Relaxed structures: amorphous Si55Ba45 oxide

A learned potential made each cell by melting and quenching, and DFT then relaxed it at 0 K.

A cell of the glass, with its volume free (Ba18O62Si22), relaxed in r2SCAN+rVV10:
102
Lattice="11.8597 0 0 0 11.8597 0 0 0 11.8597" pbc="T T T"
Si 2.808 3.667 0.083
O 6.535 2.426 0.292
O 3.924 2.481 0.325
O 5.104 8.719 0.321
O 1.451 10.901 0.548
O 7.51 7.465 0.7
O 9.589 1.02 0.969
Ba 7.286 11.47 1.13
Si 5.229 2.346 1.32
O 11.488 9.203 1.275
O 1.95 3.731 1.403
Si 6.18 8.076 1.428
Ba 11.576 4.92 1.713
Ba 7.363 5.112 1.777
Si 0.677 10.21 1.893
O 5.207 0.938 2.094
O 5.421 6.945 2.301
O 6.618 9.355 2.323
O 5.312 3.537 2.386
O 1.465 6.722 2.412
Ba 9.361 8.498 2.429
Ba 2.319 1.258 2.545
O 1.893 9.34 2.637
O 0.321 11.437 2.875
O 9.462 3.717 3.016
Ba 3.653 5.396 3.349
Ba 10.309 1.378 3.434
O 8.883 10.922 3.44
O 9.33 6.228 3.548
Si 1.517 7.911 3.509
O 0.682 2.907 3.814
Ba 4.678 9.635 4.038
Si 9.207 4.756 4.239
O 0.139 8.197 4.329
O 2.806 7.778 4.497
Ba 6.193 1.994 4.58
O 7.584 4.461 4.629
Si 8.026 10.61 4.764
O 2.894 11.717 4.844
O 6.63 11.381 4.854
O 7.827 8.984 5.001
Si 1.345 3.452 5.174
O 1.81 4.958 5.344
O 2.742 2.471 5.37
O 6.693 6.717 5.548
Ba 0.582 10.43 5.496
O 5.172 4.511 5.601
O 10.051 4.712 5.597
O 8.734 1.774 5.663
Si 6.654 5.125 5.842
Si 2.981 0.962 6.005
O 9.065 10.984 6.066
Ba 10.393 7.17 6.199
Si 7.005 8.173 6.224
O 0.385 2.983 6.456
O 5.565 8.854 6.489
Si 9.231 0.634 6.632
O 4.327 0.95 6.865
O 1.646 0.727 7.031
O 10.865 0.791 6.97
Ba 2.905 6.821 6.951
Si 0.347 1.651 7.336
O 7.171 4.703 7.321
O 8.084 8.008 7.408
O 2.065 9.291 7.537
O 11.317 9.475 7.72
Ba 4.87 3.283 7.841
Ba 9.546 3.718 7.837
O 8.457 0.686 8.067
Ba 4.502 10.355 8.221
Si 0.797 9.075 8.518
O 10.524 5.818 8.682
O 0.237 2.183 8.865
O 3.759 5.343 8.884
O 0.71 7.498 9.021
Ba 9.037 9.823 9.038
O 7.064 2.319 9.536
Si 8.101 1.05 9.62
Ba 7.91 6.632 9.758
Si 11.227 6.753 9.821
O 6.347 8.949 9.759
O 3.681 8.608 9.967
O 0.98 9.9 9.96
O 9.488 1.683 10.21
O 10.146 7.908 10.186
Si 0.946 2.074 10.32
Si 4.451 5.378 10.302
O 1.623 0.592 10.371
O 5.474 4.086 10.355
O 7.595 11.653 10.406
O 2.057 3.201 10.553
O 5.358 6.661 10.631
Si 5.128 8.329 10.588
Si 6.852 3.343 10.82
Si 0.793 11.154 10.936
O 11.069 11.575 10.969
O 8.02 4.364 11.077
O 11.857 6.065 11.144
Si 10.376 1.141 11.48
O 11.673 2.184 11.499
O 3.453 5.136 11.59
Ba 1.868 7.78 11.792

A cell of the glass, with its volume free (Ba18O62Si22), relaxed in r2SCAN+rVV10:
102
Lattice="11.8789 0 0 0 11.8789 0 0 0 11.8789" pbc="T T T"
Si 2.565 7.856 0.113
O 1.707 9.188 0.365
Si 4.134 1.049 0.549
O 2.584 1.65 0.784
O 4.631 5.22 0.902
Si 9.188 10.587 0.968
Ba 11.528 2.191 1.143
Si 10.195 7.602 1.133
O 10.168 9.257 1.068
O 9.115 3.306 1.311
Ba 5.283 9.658 1.265
O 8.855 6.803 1.442
O 2.85 7.179 1.6
O 10.037 11.821 1.574
O 4.992 0.411 1.689
O 7.809 10.483 1.802
Ba 7.401 1.332 1.967
Si 4.208 6.284 1.999
Ba 1.05 10.868 2.326
O 11.179 7.284 2.428
O 5.387 7.26 2.498
Ba 9.822 5.055 3.142
O 3.449 5.525 3.262
O 0.401 1.65 3.591
O 3.331 10.061 3.683
O 4.172 3.099 4.018
Si 10.959 7.882 3.986
O 11.764 9.302 3.993
Ba 2.209 7.718 4.22
Ba 9.399 10.657 4.157
O 8.087 1.056 4.346
O 9.383 8.024 4.277
Si 3.884 4.647 4.523
O 4.151 0.527 4.676
O 11.71 6.715 4.819
Si 3.968 10.802 4.935
Si 11.781 1.928 5.067
O 10.492 2.972 5.069
Si 4.474 2.003 5.158
Ba 7.043 7.028 5.163
O 5.508 10.255 5.271
O 2.492 4.574 5.422
O 8.483 4.689 5.391
O 5.067 5.269 5.361
O 6.013 2.164 5.642
O 11.312 0.51 5.75
Si 7.465 1.405 5.746
O 0.962 2.549 6.183
Si 9.416 3.629 6.162
O 3.05 10.741 6.297
O 7.696 9.415 6.428
O 3.594 2.417 6.499
O 7.169 0.074 6.643
Si 2.265 3.441 6.59
Si 6.438 10.479 6.621
O 8.41 2.364 6.693
O 2.242 8.25 6.821
O 9.838 10.707 6.85
O 0.538 10.332 7.061
Si 11.272 11.481 7.11
Ba 0.406 6.381 7.23
Si 2.078 9.783 7.277
O 10.197 4.179 7.437
Ba 6.021 4.302 7.544
O 9.947 8.14 7.546
Si 9.032 9.412 7.453
O 6.61 6.663 7.772
O 5.568 10.352 7.919
O 2.138 4.124 8.011
O 11.175 0.39 8.487
Ba 3.985 0.387 8.6
O 2.457 10.056 8.814
Ba 8.989 6.152 8.871
Ba 4.781 8.188 8.925
O 8.398 9.967 8.864
Ba 11.801 2.988 9.131
Ba 8.576 0.791 9.213
O 6.105 1.865 9.178
O 11.635 5.769 9.58
O 2.096 1.742 10.022
O 5.641 4.285 10.172
Si 8.07 9.417 10.413
Ba 0.055 9.722 10.352
Si 6.033 2.771 10.51
O 8.825 8.046 10.642
O 9.938 2.421 10.821
O 6.518 9.361 10.776
Ba 3.071 4.271 11.045
O 8.584 4.792 10.954
Si 0.217 5.969 11.105
O 1.715 6.758 11.057
O 8.857 10.702 11.217
Si 2.059 0.764 11.274
O 3.529 11.79 11.33
O 7.413 2.482 11.363
O 4.031 8.001 11.351
O 4.884 2.201 11.563
Si 8.853 3.364 11.575
O 0.712 0.025 11.653
O 0.44 4.547 11.839
Ba 6.811 6.441 11.841
O 11.135 7.108 11.774

A cell of the glass, with its volume free (Ba18O62Si22), relaxed in r2SCAN+rVV10:
102
Lattice="11.7911 0 0 0 11.7911 0 0 0 11.7911" pbc="T T T"
Ba 6.825 3.582 0.366
O 0.917 4.407 0.399
Si 1.63 5.853 0.404
O 7.907 10.894 0.561
Ba 10.173 5.159 0.904
O 3.03 1.086 0.982
O 0.644 6.948 1.082
Si 7.391 9.448 1.073
O 10.605 2.232 1.187
O 5.563 5.712 1.216
O 5.774 9.407 1.152
O 3.214 9.309 1.325
O 4.111 3.526 1.449
Ba 1.25 11.005 1.388
O 2.941 5.823 1.512
Si 3.897 2.004 1.932
Si 4.322 5.068 2.033
O 5.429 1.444 2.209
O 9.631 7.217 2.244
Si 4.513 9.456 2.253
O 10.561 9.745 2.296
O 8.097 3.991 2.535
O 7.992 9.131 2.529
Ba 9.474 0.335 2.852
Ba 0.787 3.244 2.876
Si 9.581 8.641 2.986
O 4.569 10.919 3.024
Ba 1.895 7.503 3.325
Si 5.686 0.283 3.365
Ba 6.946 6.643 3.367
O 4.663 8.345 3.401
O 0.448 0.608 3.528
O 3.21 2.116 3.457
O 10.542 4.503 3.506
O 4.625 5.111 3.587
O 7.148 11.64 3.563
Si 9.041 4.004 3.855
O 1.423 9.925 3.978
O 9.22 2.453 4.487
O 9.558 8.497 4.591
Si 1.068 11.352 4.577
O 5.062 0.929 4.809
Si 3.479 1.379 4.875
O 1.558 5.337 4.855
O 8.353 4.97 4.96
O 2.578 0.079 5.099
Ba 5.928 3.802 5.418
Ba 10.786 6.185 5.583
Ba 3.932 9.498 5.669
O 8.992 0.134 5.812
Si 9.231 1.709 5.97
O 2.367 7.582 6.014
O 0.235 11.353 5.998
O 3.231 2.352 6.131
Si 2.225 5.945 6.204
O 10.765 1.9 6.616
O 3.762 5.382 6.582
Ba 9.106 9.618 6.827
O 8.115 2.394 6.88
Si 11.725 0.695 7.123
O 6.323 5.762 7.091
Ba 6.44 0.479 7.414
O 6.09 9.547 7.415
O 1.279 5.718 7.502
Si 2.883 1.712 7.639
O 1.268 1.434 7.681
Si 4.857 5.921 7.676
O 10.946 8.075 7.74
O 5.554 2.912 7.834
O 3.773 0.432 7.962
O 9.94 5.628 7.987
O 4.468 7.483 8.042
O 11.058 11.61 8.327
Ba 7.987 4.249 8.596
Si 5.399 8.755 8.627
O 3.068 2.913 8.746
Ba 1.626 8.03 8.728
Si 10.344 6.971 8.766
Si 4.65 3.385 9.075
O 4.673 5.055 9.096
Ba 0.599 4.213 9.443
O 9.022 7.777 9.452
O 6.446 7.952 9.623
O 4.332 9.504 9.568
O 6.951 11.644 9.943
O 11.331 6.677 10.009
Si 11.083 11.438 9.953
O 9.552 10.893 10.303
O 5.135 2.715 10.441
Si 7.753 7.393 10.402
O 0.366 10.408 10.53
Ba 4.352 0.093 10.592
O 11.23 1.125 10.63
O 9.928 3.47 10.627
O 7.711 5.866 10.825
O 2.24 6.294 10.764
Si 8.202 11.636 10.906
O 8.675 1.331 11.398
Si 10.164 2.111 11.444
Ba 4.429 7.343 11.366
Ba 10.743 8.505 11.734
O 7.88 8.35 11.757

A cell of the glass, with its volume free (Ba18O62Si22), relaxed in r2SCAN+rVV10:
102
Lattice="11.9261 0 0 0 11.9261 0 0 0 11.9261" pbc="T T T"
O 8.537 1.656 0.116
O 1.693 3.849 0.144
O 3.606 0.626 0.201
O 6.262 8.587 0.175
Si 4.841 11.5 0.472
Ba 11.341 2.435 0.553
O 1.948 6.484 0.571
O 6.248 0.419 0.745
Si 0.638 7.442 0.758
Si 6.93 4.757 1.167
Si 2.222 4.926 1.167
O 3.801 5.011 1.345
O 10.835 10.994 1.523
O 6.143 3.437 1.6
Ba 4.282 7.86 1.556
O 1.306 8.703 1.59
O 4.491 10.469 1.616
O 11.532 6.595 1.727
Ba 8.014 9.962 1.678
O 8.415 4.903 1.987
O 6.378 6.106 2.126
O 8.713 7.559 2.254
O 1.415 4.919 2.645
Ba 7.754 1.772 2.798
Si 7.919 6.293 2.838
Si 11.225 11.062 3.048
Si 0.224 5.955 3.107
Si 1.361 8.774 3.235
O 10.379 2.404 3.263
O 6.597 11.373 3.531
O 0.14 0.411 3.633
Ba 4.689 4.383 3.623
O 0.11 9.737 3.654
O 1.003 7.263 3.796
O 2.761 9.166 3.85
O 9.791 10.978 3.901
Ba 3.911 11.555 3.956
O 11.079 5.474 4.139
Si 11.325 1.722 4.374
O 3.727 2.233 4.421
O 7.891 6.205 4.435
Ba 9.984 8.035 4.699
O 6.799 3.268 4.755
O 7.625 9.21 4.781
Si 6.868 10.639 4.952
O 0.347 2.597 5.294
Si 9.525 11.545 5.433
O 10.257 1.05 5.519
Ba 9.299 4.064 5.501
O 7.956 11.684 5.731
O 5.543 10.475 5.853
Si 3.651 2.125 6.016
Ba 0.848 4.905 6.165
Si 6.292 3.366 6.281
O 5.343 4.775 6.415
O 10.229 10.427 6.39
O 2.974 0.793 6.562
O 5.223 2.157 6.616
Ba 6.773 7.649 6.598
Ba 2.183 8.654 6.636
O 3.065 3.535 6.716
O 11.819 7.301 6.694
O 3.141 6.166 6.998
O 9.197 7.264 7.173
O 7.476 3.458 7.312
Si 3.966 4.815 7.369
Si 10.672 7.412 7.832
O 10.281 3.966 7.882
Si 10.299 10.392 8.038
Ba 0.928 1.594 8.054
Ba 5.242 0.017 8.199
O 3.749 9.929 8.291
O 10.839 8.923 8.485
O 8.737 10.466 8.558
O 11.223 11.529 8.641
O 0.757 4.282 8.792
O 4.221 4.636 8.933
O 10.929 6.308 9.031
Si 11.123 4.623 9.085
O 1.777 8.526 9.239
O 3.112 1.199 9.631
O 6.7 9.254 9.562
Si 3.013 9.453 9.622
Ba 8.188 3.438 9.666
Ba 2.126 6.115 9.823
Si 8.16 9.966 10
O 6.474 1.565 10.261
O 4.136 8.498 10.494
O 10.565 4.232 10.565
O 2.474 10.66 10.614
Si 5.603 9.202 10.799
Si 2.499 0.391 10.871
O 9.106 9.064 10.893
O 5.168 10.784 10.949
O 7.863 11.284 10.916
Ba 11.667 10.309 11.001
Ba 4.455 3.17 11.144
O 0.993 0.775 11.257
Si 7.311 0.829 11.418
O 11.831 7.782 11.362
O 7.083 5.025 11.532
Ba 9.438 6.63 11.6

A cell of the glass, with its volume free (Ba18O62Si22), relaxed in r2SCAN+rVV10:
102
Lattice="11.7429 0 0 0 11.7429 0 0 0 11.7429" pbc="T T T"
O 11.579 2.963 0.239
Si 3.099 3.384 0.196
O 8.021 11.178 0.205
O 0.531 0.495 0.279
Ba 5.845 0.759 0.348
Si 8.087 7.584 0.325
O 11.351 5.486 0.683
O 2.686 10.138 0.766
O 1.986 4.327 0.955
Si 10.909 8.603 1.038
O 10.888 10.28 1.188
O 4.04 2.69 1.33
Si 7.116 3.829 1.277
Si 0.298 4.188 1.287
O 9.292 8.217 1.261
O 8.577 4.486 1.452
O 7.085 7.02 1.496
Si 11.651 11.641 1.69
O 7.174 2.313 1.766
Ba 5.324 9.009 1.809
O 5.969 4.726 2.078
O 3.545 0.343 2.166
O 0.051 8.019 2.231
Si 2.675 10.719 2.277
O 10.694 0.827 2.531
O 1.151 11.178 2.662
Si 3.758 1.85 2.756
O 0.006 3.912 2.824
Si 6.515 6.11 2.798
Ba 8.684 10.745 2.89
O 6.151 11.23 2.996
Ba 10.084 6.116 3.255
O 5.209 6.926 3.291
O 3.225 9.623 3.276
Ba 9.146 2.706 3.397
O 2.537 2.535 3.459
Ba 3.251 5.078 3.536
O 5.102 1.835 3.652
O 7.574 5.781 3.942
Si 6.046 0.582 4.179
Ba 0.924 8.92 4.543
O 7.638 9.136 4.543
O 7.497 1.04 4.745
Ba 0.697 1.702 4.892
O 10.103 8.087 5.036
O 11.328 11.108 5.297
O 9.884 4.148 5.449
Ba 5.23 8.704 5.439
O 2.859 6.875 5.498
O 5.252 11.715 5.519
Si 8.706 8.635 5.647
O 4.05 4.459 5.91
O 3.151 10.279 6.209
O 2.9 1.202 6.364
Ba 7.205 5.193 6.463
Si 3.689 5.901 6.527
O 9.165 10.07 6.524
Si 3.869 11.68 6.458
O 7.989 7.665 6.746
Si 10.73 10.617 6.693
O 0.318 4.981 6.848
Si 10.569 4.252 6.894
O 4.997 6.688 7.064
O 11.072 2.687 7.318
Ba 7.646 0.394 7.443
O 11.617 9.545 7.505
O 10.546 0.186 7.74
Ba 2.299 8.518 7.781
O 2.705 5.661 7.865
O 4.665 0.025 7.987
O 9.614 4.938 7.997
Ba 3.331 2.908 8.193
Si 1.098 5.375 8.259
Si 10.597 1.657 8.48
O 4.89 9.196 8.454
Ba 9.874 7.603 8.606
O 0.559 6.786 8.809
O 5.848 4.535 8.974
O 9.166 1.961 9.08
Si 5.035 10.627 9.115
O 1.135 4.234 9.37
Ba 5.743 7.061 9.577
O 0.039 1.526 9.677
O 8.95 9.87 9.677
O 6.56 10.901 9.711
O 5.228 2.139 9.998
O 1.935 9.338 10.114
Ba 11.403 10.505 10.07
Si 5.547 3.673 10.281
O 4.134 10.797 10.482
Ba 9.493 4.293 10.653
Si 7.788 10.228 10.693
O 8.408 6.661 10.818
O 4.076 4.27 10.983
Si 0.67 1.873 11.145
O 2.26 2.245 11.094
Si 3.182 9.569 11.063
Ba 1.517 6.717 11.214
O 4.01 8.207 11.336
O 11.251 8.266 11.268
O 6.715 3.897 11.409
O 7.158 8.823 11.406

A cell of the glass, with its volume free (Ba18O62Si22), relaxed in r2SCAN+rVV10:
102
Lattice="11.8868 0 0 0 11.8868 0 0 0 11.8868" pbc="T T T"
O 6.387 9.643 0.218
Ba 6.591 6.162 0.345
O 8.1 11.838 0.356
O 2.24 3.779 0.466
O 6.838 2.196 0.614
O 4.71 4.467 0.565
O 8.823 3.914 0.657
Si 0.883 2.904 0.817
O 10.566 6.847 1.004
Ba 10.439 0.642 1.235
O 11.051 10.007 1.167
Si 2.941 1.049 1.297
Si 3.584 3.884 1.504
Si 7.69 3.226 1.568
O 2.274 9.071 1.571
O 1.387 1.532 1.695
Ba 1.232 6.4 1.803
O 3.851 2.277 1.927
O 0.028 3.772 1.864
O 3.381 11.541 2.042
Ba 6.425 11.484 2.336
O 6.932 4.323 2.424
O 6.303 7.187 2.639
Si 3.147 10.011 2.572
O 8.534 2.315 2.739
O 4.614 9.367 2.73
O 3.13 4.715 2.805
Ba 9.903 4.949 2.847
Ba 9.453 8.711 2.769
O 9.183 11.239 3.243
Si 5.71 8.364 3.557
O 11.499 6.854 4.046
O 6.87 9.419 3.994
O 2.327 10.052 3.972
Si 7.984 2.29 4.315
Ba 1.397 2.885 4.332
Ba 5.337 5.072 4.296
O 6.481 1.805 4.359
Si 9.523 11.632 4.734
O 4.922 7.726 4.836
O 2.562 0.731 4.877
O 10.944 3.627 5.021
O 8.976 1.236 5.114
O 8.312 3.707 5.099
O 11.123 11.586 5.089
Si 2.625 11.089 5.256
O 9.986 8.347 5.545
Si 10.93 6.938 5.557
O 3.445 3.442 5.736
O 9.689 5.81 5.757
Si 9.745 4.133 5.931
O 4.012 10.627 5.916
O 8.828 10.67 5.893
Ba 2.515 7.977 6.02
Ba 4.781 1.335 6.254
O 1.409 10.658 6.312
Ba 6.166 9.454 6.603
Si 11.833 11.33 6.571
Si 9.61 9.445 6.697
O 0.01 6.944 6.823
O 2.981 5.75 6.914
Si 3.405 4.227 7.14
O 10.951 10.132 7.298
O 11.779 0.716 7.509
O 9.614 3.776 7.492
O 5.133 4.185 7.486
O 8.626 8.901 7.824
Ba 9.113 1.175 7.872
O 6.696 0.073 7.98
O 5.942 6.816 8.018
O 2.674 3.562 8.415
Ba 8.934 6.375 8.411
O 3.504 8.097 8.481
Si 5.782 5.212 8.561
O 4.187 0.623 8.793
Ba 1.478 6.133 9.112
Si 4.689 7.281 9.095
Si 5.602 11.877 9.171
O 7.057 4.725 9.345
O 4.49 5.683 9.551
O 5.614 10.277 9.6
Ba 1.473 0.463 9.652
O 8.54 1.677 10.316
O 10.942 6.055 10.282
Ba 4.33 2.893 10.384
Ba 10.06 3.666 10.395
O 5.428 7.903 10.408
Ba 8.482 9.911 10.396
O 6.106 0.743 10.557
O 10.901 11.253 10.718
O 10.922 8.597 10.824
O 8.706 7.303 10.967
Si 5.294 9.441 10.989
O 1.234 10.005 11.231
Si 10.291 7.134 11.318
Si 7.471 1.146 11.372
O 0.141 2.377 11.39
O 2.107 7.442 11.421
O 3.755 9.679 11.4
Si 11.488 9.978 11.506
O 3.068 0.973 11.613
Si 2.361 8.962 11.793
